Relaxed crystal structures

CdSiAsP (Cc), relaxed in r2SCAN:
{"group": "Cc", "cell": {"a": 8.217, "b": 8.213, "c": 6.694, "beta": 127.05}, "sites": [["Cd", "4a", 0, 0.8668, 0], ["Si", "4a", 0.4872, 0.8801, 0.0001], ["As", "4a", 0.8455, 0.8557, 0.2507], ["P", "4a", 0.8878, 0.3992, 0.249]]}
